Relaxed surfaces of HoPd5Si (P4/mmm)

Miller indices refer to the conventional cell with roughly a = 4.0 Å, c = 7.1 Å. A slab's termination, or an adsorbate's site, needn't be the most stable one. Unless it was free, the lattice is the bulk crystal's, which may come from another functional.

A (112) slab (4 Ho, 20 Pd and 4 Si atoms), relaxed in RPBE:
28
Lattice="5.753 0 0 0 9.2126 0 0 0 22.5397" pbc="T T F"
Pd 1.452 2.981 7.698
Pd 4.301 2.981 7.698
Ho 0 5.628 7.862
Pd 2.877 5.639 7.886
Si 0 1.017 8.073
Pd 1.448 8.252 8.139
Pd 4.305 8.252 8.139
Pd 1.458 1.225 9.999
Pd 4.295 1.225 9.999
Pd 0 3.807 10.074
Ho 2.877 3.821 10.089
Si 2.877 8.423 10.147
Pd 1.419 6.418 10.338
Pd 4.334 6.418 10.338
Pd 1.458 8.645 12.202
Pd 4.295 8.645 12.202
Si 0 6.641 12.393
Ho 0 2.03 12.451
Pd 2.877 2.043 12.466
Pd 1.418 4.626 12.541
Pd 4.335 4.626 12.541
Pd 1.429 6.812 14.401
Pd 4.324 6.812 14.401
Si 2.877 4.834 14.467
Pd 0 0.212 14.654
Ho 2.877 0.223 14.678
Pd 1.424 2.87 14.841
Pd 4.329 2.87 14.841

A (112) slab with CO added as an adsorbate (1 C, 4 Ho, 1 O, 20 Pd and 4 Si atoms), relaxed in RPBE with the first 14 atoms held:
30
Lattice="5.753 0 0 0 9.2126 0 0 0 22.5397" pbc="T T F"
Pd 1.452 2.981 6.448
Pd 4.301 2.981 6.448
Ho 0 5.628 6.612
Pd 2.877 5.639 6.636
Si 0 1.017 6.823
Pd 1.448 8.252 6.889
Pd 4.305 8.252 6.889
Pd 1.458 1.225 8.749
Pd 4.295 1.225 8.749
Pd 0 3.807 8.824
Ho 2.877 3.821 8.839
Si 2.877 8.423 8.897
Pd 1.419 6.418 9.088
Pd 4.334 6.418 9.088
Pd 1.45 8.65 10.965
Pd 4.305 8.653 10.964
Si 0 6.623 11.127
Ho 0 2.027 11.162
Pd 2.876 2.024 11.219
Pd 1.425 4.612 11.318
Pd 4.333 4.608 11.319
Pd 1.419 6.831 13.146
Pd 4.328 6.836 13.141
Si 2.877 4.869 13.244
Ho 2.876 0.152 13.402
Pd 0 0.301 13.514
Pd 1.421 2.836 13.617
Pd 4.327 2.833 13.617
C 5.751 1.945 14.908
O 5.747 1.912 16.097

A (112) slab (5 Ho, 25 Pd and 5 Si atoms), relaxed in r2SCAN:
35
Lattice="5.6522 0 0 0 9.0534 0 0 0 24.6141" pbc="T T F"
Pd 1.433 2.969 7.723
Pd 4.219 2.969 7.723
Ho 0 5.539 7.848
Pd 2.826 5.536 7.912
Si 0 1.002 8.002
Pd 1.422 8.095 8.12
Pd 4.231 8.095 8.12
Pd 1.427 1.211 9.921
Pd 4.225 1.211 9.921
Pd 0 3.767 10.063
Ho 2.826 3.768 10.081
Si 2.826 8.284 10.084
Pd 1.397 6.303 10.297
Pd 4.255 6.303 10.297
Pd 1.415 8.5 12.099
Pd 4.237 8.5 12.099
Ho 0 1.996 12.307
Pd 2.826 1.996 12.307
Si 0 6.523 12.307
Pd 1.415 4.545 12.515
Pd 4.237 4.545 12.515
Pd 1.397 6.742 14.317
Pd 4.255 6.742 14.317
Ho 2.826 0.223 14.533
Si 2.826 4.761 14.53
Pd 0 0.225 14.551
Pd 1.427 2.781 14.693
Pd 4.225 2.781 14.693
Pd 1.422 4.951 16.494
Pd 4.231 4.951 16.494
Si 0 2.989 16.613
Pd 2.826 7.509 16.702
Ho 0 7.506 16.766
Pd 1.433 1.022 16.891
Pd 4.219 1.022 16.891

A (001) slab (4 Ho, 20 Pd and 4 Si atoms), relaxed in r2SCAN with the first 10 atoms held:
28
Lattice="5.6522 0 0 0 5.6522 0 0 0 27.3613" pbc="T T F"
Ho 0 0 12.619
Pd 2.826 0 12.619
Pd 0 2.826 12.619
Ho 2.826 2.826 12.619
Pd 1.413 1.413 14.742
Pd 4.239 1.413 14.742
Pd 1.413 4.239 14.742
Pd 4.239 4.239 14.742
Si 2.826 0 16.155
Si 0 2.826 16.155
Pd 1.008 1.008 7.824
Pd 3.834 1.818 7.824
Pd 1.818 3.834 7.824
Pd 4.644 4.644 7.824
Si 2.826 0 9.05
Si 0 2.826 9.05
Pd 1.441 1.441 10.511
Pd 4.267 1.386 10.511
Pd 4.212 4.212 10.511
Pd 1.386 4.267 10.511
Pd 1.413 1.413 17.579
Pd 4.239 1.413 17.579
Pd 1.413 4.239 17.579
Pd 4.239 4.239 17.579
Pd 2.826 0 19.582
Pd 0 2.826 19.582
Ho 0 0 19.693
Ho 2.826 2.826 19.693

A (101) slab (8 Ho, 40 Pd and 8 Si atoms), relaxed in r2SCAN:
56
Lattice="3.9967 0 0 0 16.247 0 0 0 29.2581" pbc="T T F"
Pd 1.998 15.41 7.83
Pd 1.998 4.301 8.432
Pd 1.998 12.494 8.46
Pd 0 0.909 8.765
Pd 0 9.082 8.793
Ho 0 6.216 9.347
Si 1.998 2.105 9.41
Si 1.998 10.265 9.409
Ho 0 14.293 9.413
Pd 0 3.361 10.088
Pd 0 11.483 10.148
Pd 1.998 7.998 10.405
Pd 1.998 16.123 10.491
Pd 1.998 5.214 11.091
Pd 1.998 13.298 11.193
Pd 1.998 2.364 11.847
Pd 1.998 10.459 11.871
Pd 0 7.03 12.134
Pd 0 15.135 12.215
Si 1.998 0.138 12.892
Ho 0 4.214 12.855
Si 1.998 8.251 12.879
Ho 0 12.3 12.922
Pd 0 1.37 13.574
Pd 0 9.449 13.607
Pd 1.998 6.052 13.907
Pd 1.998 14.155 13.946
Pd 1.998 3.231 14.603
Pd 1.998 11.308 14.655
Pd 1.998 0.383 15.312
Pd 1.998 8.486 15.351
Pd 0 5.09 15.651
Pd 0 13.168 15.684
Ho 0 2.239 16.336
Si 1.998 6.288 16.379
Ho 0 10.325 16.403
Si 1.998 14.4 16.366
Pd 0 15.65 17.043
Pd 0 7.509 17.124
Pd 1.998 4.079 17.387
Pd 1.998 12.174 17.412
Pd 1.998 1.24 18.065
Pd 1.998 9.325 18.167
Pd 1.998 14.662 18.767
Pd 1.998 6.541 18.853
Pd 0 3.056 19.11
Pd 0 11.177 19.17
Ho 0 0.245 19.845
Si 1.998 4.273 19.849
Si 1.998 12.434 19.848
Ho 0 8.323 19.911
Pd 0 5.457 20.465
Pd 0 13.63 20.493
Pd 1.998 2.045 20.798
Pd 1.998 10.237 20.826
Pd 1.998 15.375 21.428

A (100) slab (4 Ho, 20 Pd and 4 Si atoms), relaxed in r2SCAN with the first 14 atoms held:
28
Lattice="3.9967 0 0 0 7.0723 0 0 0 29.3285" pbc="T T F"
Pd 1.998 0 11.667
Pd 0 2.123 11.667
Si 1.998 3.536 11.667
Pd 0 4.949 11.667
Ho 0 0 13.665
Pd 1.998 2.123 13.665
Pd 1.998 4.949 13.665
Pd 1.998 0 15.663
Pd 0 2.123 15.663
Si 1.998 3.536 15.663
Pd 0 4.949 15.663
Ho 0 0 17.662
Pd 1.998 2.123 17.662
Pd 1.998 4.949 17.662
Pd 1.998 0 7.705
Pd 0 2.144 7.684
Si 1.998 3.536 7.729
Pd 0 4.928 7.684
Ho 0 0 9.622
Pd 1.998 2.113 9.685
Pd 1.998 4.959 9.685
Pd 1.998 0 19.692
Pd 0 2.113 19.682
Si 1.998 3.536 19.659
Pd 0 4.959 19.682
Ho 0 0 21.632
Pd 1.998 2.11 21.614
Pd 1.998 4.962 21.614

A (113) slab (12 Ho, 60 Pd and 12 Si atoms), relaxed in r2SCAN:
84
Lattice="5.6522 0 0 0 22.0816 0 0 0 26.2017" pbc="T T F"
Ho 0 0.157 7.797
Pd 2.826 0.239 7.829
Pd 1.405 2.538 8.445
Pd 4.247 2.538 8.445
Pd 1.417 13.587 8.485
Pd 4.235 13.587 8.485
Si 0 4.493 8.7
Pd 1.444 6.432 8.792
Pd 4.208 6.432 8.792
Si 2.826 15.51 8.759
Pd 1.373 17.447 8.782
Pd 4.279 17.447 8.782
Ho 0 8.91 9.421
Pd 0 19.937 9.395
Ho 2.826 19.86 9.361
Pd 2.826 8.882 9.474
Pd 1.408 0.269 10.211
Pd 4.244 0.269 10.211
Pd 1.441 11.323 10.152
Pd 4.211 11.323 10.152
Si 2.826 2.306 10.408
Si 0 13.258 10.382
Pd 1.427 4.274 10.622
Pd 4.225 4.274 10.622
Pd 1.388 15.277 10.644
Pd 4.264 15.277 10.644
Pd 0 6.736 11.246
Ho 2.826 6.747 11.279
Pd 2.826 17.745 11.26
Ho 0 17.758 11.272
Pd 1.389 9.174 11.991
Pd 4.263 9.174 11.991
Pd 1.428 20.194 11.981
Pd 4.224 20.194 11.981
Si 0 0.088 12.222
Si 2.826 11.133 12.169
Pd 1.411 2.074 12.392
Pd 4.241 2.074 12.392
Pd 1.409 13.099 12.399
Pd 4.243 13.099 12.399
Pd 2.826 4.537 13.103
Ho 0 4.552 13.1
Ho 2.826 15.55 13.102
Pd 0 15.564 13.099
Pd 1.417 7.002 13.803
Pd 4.235 7.002 13.803
Pd 1.415 18.027 13.809
Pd 4.238 18.027 13.809
Si 0 8.968 14.033
Si 2.826 20.013 13.98
Pd 1.437 10.927 14.211
Pd 4.215 10.927 14.211
Pd 1.398 21.989 14.22
Pd 4.255 21.989 14.22
Ho 2.826 2.343 14.93
Pd 0 2.357 14.942
Ho 0 13.354 14.923
Pd 2.826 13.365 14.956
Pd 1.438 4.824 15.557
Pd 4.214 4.824 15.557
Pd 1.399 15.828 15.58
Pd 4.253 15.828 15.58
Si 2.826 6.844 15.82
Si 0 17.795 15.794
Pd 1.385 8.778 16.05
Pd 4.267 8.778 16.05
Pd 1.418 19.833 15.991
Pd 4.234 19.833 15.991
Pd 0 11.219 16.727
Ho 0 0.241 16.84
Pd 2.826 0.165 16.807
Ho 2.826 11.191 16.781
Pd 1.453 2.654 17.419
Pd 4.199 2.654 17.419
Si 0 4.591 17.443
Pd 1.382 13.669 17.41
Pd 4.27 13.669 17.41
Si 2.826 15.608 17.502
Pd 1.409 6.514 17.717
Pd 4.243 6.514 17.717
Pd 1.421 17.563 17.757
Pd 4.232 17.563 17.757
Pd 0 19.862 18.372
Ho 2.826 19.945 18.405

A (111) slab (8 Ho, 40 Pd and 8 Si atoms), relaxed in r2SCAN:
56
Lattice="5.6522 0 0 0 15.2321 0 0 0 25.8373" pbc="T T F"
Si 0 2.095 7.982
Pd 1.452 0.368 8.488
Pd 4.2 0.368 8.488
Pd 1.422 8.015 8.608
Pd 4.23 8.015 8.608
Ho 0 13.083 8.917
Pd 0 5.569 9.008
Ho 2.826 5.591 8.969
Pd 2.826 13.127 8.983
Pd 1.439 3.104 9.483
Pd 4.213 3.104 9.483
Pd 1.448 10.672 9.522
Pd 4.204 10.672 9.522
Si 2.826 1.213 10.278
Si 0 8.871 10.327
Pd 1.404 14.559 11.048
Pd 4.248 14.559 11.048
Pd 1.427 6.977 11.125
Pd 4.225 6.977 11.125
Ho 0 4.502 11.599
Pd 2.826 4.495 11.597
Pd 0 12.066 11.563
Ho 2.826 12.069 11.578
Pd 1.415 1.977 12.107
Pd 4.238 1.977 12.107
Pd 1.416 9.591 12.176
Pd 4.236 9.591 12.176
Si 0 0.134 12.873
Si 2.826 7.757 12.965
Pd 1.411 5.915 13.73
Pd 4.241 5.915 13.73
Pd 1.41 13.533 13.662
Pd 4.243 13.533 13.662
Pd 0 3.396 14.241
Ho 2.826 3.39 14.238
Ho 0 11.054 14.26
Pd 2.826 11.057 14.275
Pd 1.399 0.915 14.712
Pd 4.253 0.915 14.712
Pd 1.422 8.565 14.79
Pd 4.23 8.565 14.79
Si 2.826 14.252 15.51
Si 0 6.678 15.559
Pd 1.378 12.451 16.315
Pd 4.274 12.451 16.315
Pd 1.387 4.787 16.354
Pd 4.265 4.787 16.354
Pd 2.826 2.322 16.83
Ho 0 2.3 16.869
Pd 0 9.997 16.854
Ho 2.826 10.04 16.92
Pd 1.404 15.108 17.229
Pd 4.248 15.108 17.229
Pd 1.374 7.523 17.349
Pd 4.278 7.523 17.349
Si 2.826 5.796 17.855
